Relaxed structures: Pb2ZnO2Cl2

In Pb2ZnO2Cl2, every Pb atom was replaced by Ge or Sr. Each began in the structure of Pb2ZnO2Cl2, and the atoms and the lattice relaxed within its symmetry.

Pb2ZnO2Cl2 (C2/m), relaxed in LDA (SIESTA):
{"group": "C2/m", "cell": {"a": 11.354, "b": 3.784, "c": 7.245, "beta": 121.53}, "sites": [["Cl", "4i", 0.0579, 0.5, 0.2935], ["O", "4i", 0.1826, 0, 0.0671], ["Pb", "4i", 0.186, 0, 0.7452], ["Zn", "2a", 0, 0, 0]]}

Ge2ZnO2Cl2 (C2/m), relaxed in LDA (SIESTA):
{"group": "C2/m", "cell": {"a": 11.239, "b": 3.433, "c": 7.189, "beta": 125.57}, "sites": [["Cl", "4i", 0.0745, 0.5, 0.2959], ["Ge", "4i", 0.1763, 0, 0.7688], ["O", "4i", 0.1967, 0, 0.067], ["Zn", "2a", 0, 0, 0]]}

Sr2ZnO2Cl2 (C2/m), relaxed in r2SCAN+rVV10 (VASP):
{"group": "C2/m", "cell": {"a": 11.38, "b": 3.903, "c": 7.419, "beta": 121.57}, "sites": [["Cl", "4i", 0.0736, 0.5, 0.3571], ["O", "4i", 0.1753, 0, 0.066], ["Sr", "4i", 0.193, 0, 0.7504], ["Zn", "2a", 0, 0, 0]]}

Sr2ZnO2Cl2 (C2/m), relaxed in rev-vdW-DF2 (VASP):
{"group": "C2/m", "cell": {"a": 11.4, "b": 3.917, "c": 7.478, "beta": 121.53}, "sites": [["Cl", "4i", 0.0753, 0.5, 0.3616], ["O", "4i", 0.1756, 0, 0.0652], ["Sr", "4i", 0.1931, 0, 0.7507], ["Zn", "2a", 0, 0, 0]]}

Sr2ZnO2Cl2 (C2/m), relaxed in LDA (SIESTA):
{"group": "C2/m", "cell": {"a": 11.25, "b": 3.839, "c": 7.188, "beta": 121.45}, "sites": [["Cl", "4i", 0.0692, 0.5, 0.3493], ["O", "4i", 0.1768, 0, 0.068], ["Sr", "4i", 0.1928, 0, 0.7476], ["Zn", "2a", 0, 0, 0]]}
